Relaxed surfaces of SnCo15Ga16 (Fm-3m)

Miller indices refer to the conventional cell with roughly a = 11.6 Å. A slab's termination, or an adsorbate's site, needn't be the most stable one. Unless it was free, the lattice is the bulk crystal's, which may come from another functional.

A (110) slab (45 Co, 48 Ga and 3 Sn atoms, net moment 3.1 μB), relaxed in r2SCAN with the first 46 atoms held:
96
Lattice="8.1562 0 0 0 11.7579 0 0 0 26.5049" pbc="T T F"
Ga 3.701 4.295 11.215
Ga 3.701 7.463 11.215
Co 1.566 0 11.28
Co 5.733 0 11.343
Ga 7.772 4.438 11.331
Ga 7.772 7.32 11.331
Ga 3.665 1.441 11.383
Co 1.64 2.939 11.357
Co 5.718 2.939 11.357
Co 1.715 5.879 11.435
Co 5.704 5.879 11.371
Co 1.64 8.818 11.357
Co 5.718 8.818 11.357
Ga 3.665 10.317 11.383
Ga 7.736 1.584 11.5
Ga 7.736 10.174 11.5
Co 3.6 0 13.395
Co 7.678 0 13.395
Ga 1.587 1.441 13.381
Ga 5.612 1.441 13.408
Co 7.678 2.939 13.395
Co 3.6 2.959 13.395
Ga 1.418 4.295 13.411
Ga 5.782 4.295 13.379
Sn 3.6 5.879 13.395
Co 7.678 5.879 13.395
Ga 1.418 7.463 13.411
Ga 5.782 7.463 13.379
Co 3.6 8.798 13.395
Co 7.678 8.818 13.395
Ga 1.587 10.317 13.381
Ga 5.612 10.317 13.408
Ga 7.62 1.584 15.29
Ga 7.62 10.174 15.29
Co 1.467 0 15.446
Ga 3.534 1.441 15.406
Co 1.481 2.939 15.432
Co 5.559 2.939 15.432
Co 1.495 5.879 15.418
Co 5.484 5.879 15.355
Co 1.481 8.818 15.432
Co 5.559 8.818 15.432
Ga 3.534 10.317 15.406
Co 5.634 0 15.51
Ga 7.584 4.438 15.458
Ga 7.584 7.32 15.458
Sn 7.801 1.415 7.051
Ga 7.802 7.324 7.249
Ga 3.723 10.153 7.23
Ga 3.719 1.555 7.258
Ga 3.718 4.413 7.274
Ga 7.808 4.466 7.265
Ga 3.723 7.381 7.268
Co 1.68 2.977 7.437
Co 5.775 2.975 7.397
Co 1.715 5.889 7.419
Co 5.732 5.888 7.403
Co 5.817 8.82 7.428
Ga 7.797 10.286 7.353
Co 1.838 11.716 7.386
Co 5.603 11.716 7.403
Co 1.636 8.807 7.454
Co 3.731 2.872 9.343
Ga 5.763 4.406 9.346
Ga 5.763 7.354 9.348
Co 3.761 11.752 9.34
Ga 1.606 1.466 9.351
Ga 5.841 1.468 9.365
Co 7.801 3.004 9.404
Ga 1.689 4.42 9.372
Co 3.75 5.886 9.384
Co 7.803 5.885 9.374
Ga 1.691 7.332 9.377
Co 7.807 8.742 9.419
Co 3.727 8.886 9.353
Ga 1.602 10.295 9.364
Ga 5.842 10.288 9.38
Ga 3.509 4.283 15.595
Ga 3.511 7.467 15.616
Co 7.554 2.85 17.378
Co 3.46 5.858 17.437
Co 7.581 5.859 17.416
Co 7.545 8.939 17.374
Co 3.483 11.755 17.378
Ga 1.595 1.551 17.501
Ga 5.382 1.557 17.516
Co 3.485 3 17.543
Ga 5.609 7.327 17.477
Ga 1.352 7.352 17.515
Co 3.469 8.801 17.52
Ga 1.585 10.222 17.516
Ga 5.376 10.202 17.532
Ga 1.415 4.419 17.606
Ga 5.555 4.44 17.566
Sn 7.549 11.755 18.362
Ga 3.463 7.299 19.302

A (110) slab (45 Co, 48 Ga and 3 Sn atoms, net moment 2.8 μB), relaxed in r2SCAN with the first 32 atoms held:
96
Lattice="8.1562 0 0 0 11.7579 0 0 0 24.6258" pbc="T T F"
Co 3.919 0 11.231
Co 7.997 0 11.231
Ga 1.906 1.441 11.218
Ga 5.931 1.441 11.244
Co 7.997 2.939 11.231
Co 3.919 2.959 11.231
Ga 1.737 4.295 11.247
Ga 6.101 4.295 11.215
Sn 3.919 5.879 11.231
Co 7.997 5.879 11.231
Ga 1.737 7.463 11.247
Ga 6.101 7.463 11.215
Co 3.919 8.798 11.231
Co 7.997 8.818 11.231
Ga 1.906 10.317 11.218
Ga 5.931 10.317 11.244
Ga 7.939 1.584 13.126
Ga 7.939 10.174 13.126
Ga 3.853 1.441 13.242
Co 5.803 5.879 13.191
Ga 3.853 10.317 13.242
Co 1.785 0 13.282
Co 5.953 0 13.346
Co 1.8 2.939 13.268
Co 5.878 2.939 13.268
Ga 7.902 4.438 13.295
Co 1.814 5.879 13.255
Ga 7.902 7.32 13.295
Co 1.8 8.818 13.268
Co 5.878 8.818 13.268
Ga 3.817 4.295 13.411
Ga 3.817 7.463 13.411
Sn 8.059 0 6.086
Ga 2.065 1.528 7.12
Ga 5.905 1.529 7.149
Co 3.993 2.958 7.1
Ga 1.92 4.432 7.104
Ga 6.051 4.411 7.085
Ga 1.92 7.326 7.104
Ga 6.051 7.347 7.085
Co 3.993 8.8 7.1
Ga 2.065 10.23 7.12
Ga 5.905 10.229 7.149
Co 8.086 2.857 7.241
Co 3.998 5.879 7.217
Co 8.042 5.879 7.244
Co 8.086 8.901 7.241
Co 3.98 0 7.276
Ga 3.99 4.261 9.032
Ga 3.99 7.497 9.032
Co 1.934 0 9.206
Co 6.009 0 9.223
Ga 3.962 1.472 9.213
Ga 8.053 1.451 9.222
Co 1.924 2.916 9.24
Co 6.03 2.9 9.245
Ga 8.061 4.401 9.178
Ga 8.061 7.357 9.178
Co 1.924 8.842 9.24
Co 6.03 8.858 9.245
Ga 3.962 10.286 9.213
Ga 8.053 10.307 9.222
Co 2.037 5.879 9.341
Co 5.985 5.879 9.283
Co 3.763 0 15.235
Co 7.835 2.891 15.235
Co 3.746 5.879 15.245
Co 7.835 8.867 15.235
Ga 1.883 1.568 15.303
Ga 5.637 1.599 15.323
Ga 1.695 4.424 15.306
Ga 5.833 4.429 15.287
Co 7.843 5.879 15.262
Ga 1.695 7.334 15.306
Ga 5.833 7.329 15.287
Ga 1.883 10.19 15.303
Ga 5.637 10.159 15.323
Co 3.749 3.013 15.355
Co 3.749 8.745 15.355
Sn 7.812 0 15.514
Co 5.785 5.879 17.241
Co 1.655 0 17.254
Co 5.774 0 17.262
Co 1.697 2.964 17.299
Co 5.78 2.982 17.281
Co 1.71 5.879 17.263
Co 1.697 8.794 17.299
Co 5.78 8.776 17.281
Ga 3.739 1.456 17.431
Ga 7.823 4.432 17.407
Ga 3.749 4.454 17.408
Ga 3.749 7.304 17.408
Ga 7.823 7.326 17.407
Ga 3.739 10.302 17.431
Ga 7.802 1.695 17.807
Ga 7.802 10.063 17.807

A (111) slab (30 Co, 32 Ga and 2 Sn atoms, net moment 3.2 μB), relaxed in r2SCAN with the first 20 atoms held:
64
Lattice="8.1562 0 0 -3.9186 7.1532 0 0 0 27.6764" pbc="T T F"
Co -1.785 3.49 12.175
Co 2.204 3.526 12.228
Co 0.319 7.042 12.175
Co -3.759 7.059 12.164
Ga 0.218 2.099 12.949
Ga -1.863 5.936 12.923
Ga 2.501 5.954 12.949
Ga 4.303 2.283 12.963
Co 2.278 1.066 13.838
Co 6.356 1.066 13.838
Sn 0.319 4.643 13.838
Co 4.397 4.643 13.838
Ga 4.339 0.033 14.727
Ga 6.293 3.332 14.727
Ga -3.665 7.003 14.713
Ga 2.501 3.35 14.754
Co -1.566 5.759 15.449
Co 0.319 2.243 15.501
Co 4.397 2.227 15.513
Co 2.423 5.796 15.501
Sn 4.199 7.125 6.623
Co -1.869 3.527 7.468
Ga 4.147 2.294 8
Ga 0.286 2.406 7.978
Ga 2.151 5.821 8.031
Ga -1.745 5.986 7.976
Co 6.293 1.185 8.798
Co 0.108 4.686 8.754
Co 4.292 4.742 8.824
Co 2.135 1.133 8.897
Ga 0.277 7.114 9.539
Ga 2.235 3.511 9.586
Ga -3.822 7.098 9.678
Ga -1.888 3.502 9.807
Co 0.174 2.322 10.525
Co 4.227 2.298 10.523
Co -1.797 5.923 10.509
Co 2.272 5.899 10.499
Ga 0.235 4.712 11.096
Ga 2.221 1.135 11.324
Ga 6.263 1.109 11.289
Ga 4.292 4.668 11.305
Ga 2.353 1.001 16.378
Ga 6.433 1.008 16.377
Ga 4.474 4.612 16.365
Ga 0.447 4.595 16.619
Co -1.649 3.371 17.147
Co -3.635 6.949 17.138
Co 2.473 3.393 17.192
Co 0.502 6.987 17.178
Ga 0.383 2.166 17.885
Ga -1.591 5.767 17.855
Ga 4.449 2.191 18.135
Ga 2.495 5.771 18.17
Co 2.347 0.921 18.848
Co 6.514 1.027 18.821
Co 4.571 4.607 18.803
Co 0.394 4.487 19.01
Ga 2.566 3.381 19.709
Ga 0.558 7.02 19.7
Ga -1.78 3.292 19.781
Ga -3.717 6.888 19.753
Co 0.397 2.187 20.225
Co -1.574 5.761 20.198
